Relaxed structures: Pbca HfO2(001) on P213 RuGe(100)

1 cell of HfO2(001) on 2 of RuGe(100), with [100] along [010]; the film is strained by −2.8% and −3.9% in the plane and +2.6% along its normal. The learned potential PET-MAD placed the film on the substrate, for up to three pairs of terminations. DFT then relaxed up to 6 Å on each side of the interface, with the rest of the substrate held and the rest of the film rigid, and the same atoms of each slab alone.

The interface (40 Ge, 28 Hf, 56 O and 40 Ru atoms), relaxed in r2SCAN+rVV10:
164
Lattice="4.8428 0 0 0 9.6857 0 0 0 56" pbc="T T F"
Ge 0.853 3.149 6.845
Ge 0.853 7.992 6.845
Ru 1.576 0.739 6.944
Ru 1.576 5.581 6.944
Ge 3.991 0.745 7.57
Ge 3.991 5.588 7.57
Ru 3.17 3.103 7.828
Ru 3.17 7.946 7.828
Ru 0.627 4.194 9.149
Ru 0.627 9.036 9.149
Ge 1.654 1.68 9.234
Ge 1.654 6.523 9.234
Ge 3.212 4.062 10.097
Ge 3.212 8.905 10.097
Ru 4.229 1.804 10.257
Ru 4.229 6.646 10.257
Ru 1.807 0.633 11.487
Ru 1.807 5.476 11.487
Ge 0.792 3.213 11.671
Ge 0.792 8.056 11.671
Ge 4.051 0.792 12.509
Ge 4.051 5.635 12.509
Ru 3.042 3.042 12.68
Ru 3.042 7.885 12.68
Ru 0.621 4.222 13.922
Ru 0.621 9.065 13.922
Ge 1.629 1.629 14.093
Ge 1.629 6.472 14.093
Ge 3.213 4.051 14.93
Ge 3.213 8.894 14.93
Ru 4.222 1.8 15.101
Ru 4.222 6.643 15.101
Ru 1.8 0.621 16.343
Ru 1.8 5.464 16.343
Ge 0.792 3.213 16.514
Ge 0.792 8.056 16.514
Ge 4.051 0.792 17.352
Ge 4.051 5.635 17.352
Ru 3.042 3.042 17.523
Ru 3.042 7.885 17.523
Ru 0.621 4.222 18.765
Ru 0.621 9.065 18.765
Ge 1.629 1.629 18.936
Ge 1.629 6.472 18.936
Ge 3.213 4.051 19.773
Ge 3.213 8.894 19.773
Ru 4.222 1.8 19.944
Ru 4.222 6.643 19.944
Ru 1.8 0.621 21.186
Ru 1.8 5.464 21.186
Ge 0.792 3.213 21.357
Ge 0.792 8.056 21.357
Ge 4.051 0.792 22.195
Ge 4.051 5.635 22.195
Ru 3.042 3.042 22.366
Ru 3.042 7.885 22.366
Ru 0.621 4.222 23.608
Ru 0.621 9.065 23.608
Ge 1.629 1.629 23.779
Ge 1.629 6.472 23.779
Ge 3.213 4.059 24.621
Ge 3.21 8.89 24.624
Ru 4.231 1.806 24.776
Ru 4.226 6.644 24.781
Ru 1.814 0.628 26.026
Ru 1.803 5.478 26.007
Ge 0.772 3.241 26.213
Ge 0.795 8.039 26.202
Ge 4.09 0.822 27.029
Ge 4.072 5.611 27.049
Ru 3.04 3.094 27.135
Ru 3.053 7.861 27.17
Ru 0.678 9.019 28.436
Ru 0.737 4.295 28.464
Ge 1.539 1.712 28.683
Ge 1.713 6.508 28.721
Ge 3.034 9.228 29.189
Ru 3.942 1.747 29.442
Ge 3.251 4.213 29.416
Ru 4.129 6.592 29.627
O 1.159 3.655 30.842
O 3.399 8.293 30.823
O 4.195 1.484 31.53
O 0.308 6.311 31.478
Hf 2.266 2.242 31.796
Hf 2.176 6.986 31.843
Hf 4.691 4.455 32.111
Hf 4.616 9.352 32.185
O 1.744 0.409 32.448
O 2.744 5.313 32.619
O 1.005 3.054 33.312
O 3.42 7.92 33.299
O 3.416 3.101 33.352
O 1.003 7.962 33.367
O 4.155 0.472 34.019
O 0.301 5.314 34.009
Hf 2.191 4.434 34.461
Hf 2.238 9.275 34.46
Hf 4.667 2.249 34.838
Hf 4.602 7.064 34.834
O 1.747 1.363 35.26
O 2.69 6.207 35.283
O 3.444 3.603 35.916
O 0.982 8.442 35.91
O 1.022 3.598 36.07
O 3.4 8.454 36.06
O 4.155 1.353 36.693
O 0.273 6.198 36.695
Hf 2.248 2.229 37.131
Hf 2.181 7.073 37.131
Hf 4.601 4.442 37.523
Hf 4.673 9.285 37.523
O 1.736 0.472 37.959
O 2.694 5.315 37.959
O 0.988 3.077 38.592
O 3.441 7.919 38.593
O 3.409 3.077 38.735
O 1.02 7.921 38.736
O 4.156 0.473 39.368
O 0.273 5.314 39.369
Hf 2.179 4.439 39.806
Hf 2.251 9.284 39.806
Hf 4.67 2.228 40.196
Hf 4.602 7.071 40.196
O 1.734 1.355 40.633
O 2.694 6.197 40.633
O 3.439 3.593 41.266
O 0.991 8.436 41.266
O 1.016 3.592 41.409
O 3.413 8.436 41.409
O 4.155 1.353 42.041
O 0.273 6.198 42.043
Hf 2.248 2.229 42.479
Hf 2.181 7.073 42.479
Hf 4.601 4.442 42.871
Hf 4.673 9.285 42.87
O 1.736 0.472 43.307
O 2.694 5.315 43.307
O 0.961 3.051 43.937
O 3.469 7.894 43.937
O 3.388 3.085 44.099
O 1.041 7.928 44.099
O 4.121 0.489 44.709
O 0.31 5.331 44.71
Hf 2.173 4.436 45.159
Hf 2.258 9.279 45.159
Hf 4.588 2.24 45.571
Hf 4.686 7.083 45.572
O 1.585 1.291 46.054
O 2.846 6.134 46.055
O 0.946 3.595 46.613
O 3.485 8.438 46.613
O 3.351 3.55 46.687
O 1.081 8.392 46.686
O 3.967 1.41 47.564
O 0.461 6.255 47.568
Hf 1.985 2.166 47.899
Hf 2.445 7.009 47.898
Hf 4.602 4.478 48.115
Hf 4.671 9.32 48.114
O 1.486 0.485 48.791
O 2.942 5.326 48.789
O 0.893 3.286 49.157
O 3.534 8.132 49.158

The strained slab of Pbca HfO2(001) alone (28 Hf and 56 O atoms), relaxed in r2SCAN+rVV10:
84
Lattice="4.8428 0 0 0 9.6857 0 0 0 32" pbc="T T F"
O 1.16 3.421 6.844
O 3.308 8.264 6.844
O 3.95 1.385 7.245
O 0.519 6.229 7.246
Hf 2.265 2.208 7.888
Hf 2.205 7.05 7.889
Hf 0.045 4.523 8.099
Hf 4.425 9.366 8.098
O 1.576 0.432 8.444
O 2.893 5.274 8.444
O 3.521 3.137 9.327
O 0.949 7.979 9.328
O 1.086 3.089 9.385
O 3.385 7.932 9.384
O 4.033 0.548 9.955
O 0.437 5.391 9.956
Hf 2.284 4.447 10.438
Hf 2.186 9.29 10.437
Hf 4.694 2.25 10.84
Hf 4.618 7.093 10.84
O 1.725 1.361 11.287
O 2.744 6.204 11.288
O 3.485 3.608 11.907
O 0.985 8.451 11.907
O 1.069 3.641 12.065
O 3.401 8.484 12.065
O 4.175 1.371 12.693
O 0.293 6.216 12.695
Hf 2.268 2.247 13.131
Hf 2.201 7.091 13.131
Hf 4.621 4.46 13.523
Hf 4.693 9.302 13.522
O 1.756 0.49 13.959
O 2.714 5.333 13.959
O 1.008 3.094 14.592
O 3.461 7.937 14.592
O 3.429 3.094 14.735
O 1.04 7.938 14.736
O 4.176 0.491 15.367
O 0.293 5.332 15.369
Hf 2.2 4.457 15.806
Hf 2.271 9.302 15.806
Hf 4.69 2.246 16.196
Hf 4.622 7.089 16.195
O 1.754 1.373 16.632
O 2.715 6.215 16.633
O 3.459 3.611 17.266
O 1.011 8.454 17.265
O 1.036 3.61 17.408
O 3.433 8.453 17.408
O 4.175 1.371 18.041
O 0.293 6.216 18.042
Hf 2.268 2.247 18.478
Hf 2.201 7.091 18.478
Hf 4.621 4.46 18.87
Hf 4.693 9.302 18.87
O 1.756 0.49 19.306
O 2.714 5.333 19.306
O 0.981 3.068 19.936
O 3.489 7.911 19.937
O 3.409 3.102 20.098
O 1.061 7.946 20.099
O 4.141 0.507 20.709
O 0.33 5.349 20.709
Hf 2.193 4.454 21.159
Hf 2.278 9.296 21.159
Hf 4.608 2.258 21.57
Hf 4.706 7.1 21.571
O 1.605 1.309 22.053
O 2.866 6.152 22.055
O 0.966 3.613 22.613
O 3.505 8.456 22.613
O 3.371 3.568 22.686
O 1.101 8.409 22.686
O 3.988 1.427 23.563
O 0.481 6.272 23.568
Hf 2.005 2.183 23.898
Hf 2.465 7.027 23.898
Hf 4.622 4.496 24.115
Hf 4.691 9.338 24.114
O 1.506 0.502 24.791
O 2.962 5.344 24.789
O 0.913 3.304 25.157
O 3.554 8.15 25.158
